Relaxed structures: Y3TiO6

The amount of P in Y3TiO6 was varied, by putting it in place of one O atom (next to 2 Ti) in cells of 30, 20 and 10 atoms. In each cell the atoms and the lattice relaxed.

P substituting for O (next to 2 Ti) in Y3TiO6 (P-62m), 5.56% P, spin-polarized, relaxed in r2SCAN (VASP):
{"group": "R3m", "cell": {"a": 11.96, "c": 12.86}, "sites": [["O", "3a", 0, 0, 0.5069], ["O", "3a", 0, 0, 0.8259], ["O", "9b", 0.1812, 0.0906, 0.6656], ["O", "9b", 0.1854, 0.0927, 0.9933], ["O", "9b", 0.1861, 0.0931, 0.341], ["O", "18c", 0.0024, 0.3338, 0.4999], ["P", "3a", 0, 0, 0.1676], ["Ti", "3a", 0, 0, 0.3455], ["Ti", "3a", 0, 0, 0.6642], ["Ti", "3a", 0, 0, 0.9903], ["Y", "9b", 0.2076, 0.4151, 0.8343], ["Y", "9b", 0.2097, 0.4193, 0.1682], ["Y", "9b", 0.2122, 0.4244, 0.4977]]}

P substituting for O (next to 2 Ti) in Y3TiO6 (P-62m), 5.56% P, spin-polarized, relaxed in PBEsol (VASP):
{"group": "R3m", "cell": {"a": 11.873, "c": 12.807}, "sites": [["O", "3a", 0, 0, 0.5065], ["O", "3a", 0, 0, 0.8262], ["O", "9b", 0.1812, 0.0906, 0.6658], ["O", "9b", 0.1841, 0.0921, 0.9941], ["O", "9b", 0.1842, 0.0921, 0.3402], ["O", "18c", 0.0005, 0.336, 0.1666], ["P", "3a", 0, 0, 0.1673], ["Ti", "3a", 0, 0, 0.3459], ["Ti", "3a", 0, 0, 0.6652], ["Ti", "3a", 0, 0, 0.989], ["Y", "9b", 0.2072, 0.4143, 0.8339], ["Y", "9b", 0.2104, 0.4208, 0.1684], ["Y", "9b", 0.2124, 0.4249, 0.4978]]}

P substituting for O (next to 2 Ti) in Y3TiO6 (P-62m), 8.33% P, spin-polarized, relaxed in r2SCAN (VASP):
{"group": "P-62m", "cell": {"a": 6.93, "c": 8.667}, "sites": [["O", "1b", 0, 0, 0.5], ["O", "2c", "1/3", "2/3", 0], ["O", "2d", "1/3", "2/3", 0.5], ["O", "6i", 0, 0.2752, 0.2589], ["P", "1a", 0, 0, 0], ["Ti", "2e", 0, 0, 0.2651], ["Y", "3f", 0, 0.3787, 0], ["Y", "3g", 0, 0.3696, 0.5]]}

P substituting for O (next to 2 Ti) in Y3TiO6 (P-62m), 8.33% P, spin-polarized, relaxed in PBEsol (VASP):
{"group": "P-62m", "cell": {"a": 6.885, "c": 8.619}, "sites": [["O", "1b", 0, 0, 0.5], ["O", "2c", "1/3", "2/3", 0], ["O", "2d", "1/3", "2/3", 0.5], ["O", "6i", 0, 0.2746, 0.2583], ["P", "1a", 0, 0, 0], ["Ti", "2e", 0, 0, 0.2657], ["Y", "3f", 0, 0.3784, 0], ["Y", "3g", 0, 0.3694, 0.5]]}

P substituting for O (next to 2 Ti) in Y3TiO6 (P-62m), 16.7% P, spin-polarized, relaxed in r2SCAN (VASP):
{"group": "P-62m", "cell": {"a": 6.949, "c": 4.535}, "sites": [["O", "2d", "1/3", "2/3", 0.5], ["O", "3f", 0, 0.7244, 0], ["P", "1b", 0, 0, 0.5], ["Ti", "1a", 0, 0, 0], ["Y", "3g", 0, 0.6205, 0.5]]}

P substituting for O (next to 2 Ti) in Y3TiO6 (P-62m), 16.7% P, spin-polarized, relaxed in PBEsol (VASP):
{"group": "P-62m", "cell": {"a": 6.905, "c": 4.503}, "sites": [["O", "2d", "1/3", "2/3", 0.5], ["O", "3f", 0, 0.2764, 0], ["P", "1b", 0, 0, 0.5], ["Ti", "1a", 0, 0, 0], ["Y", "3g", 0, 0.3788, 0.5]]}
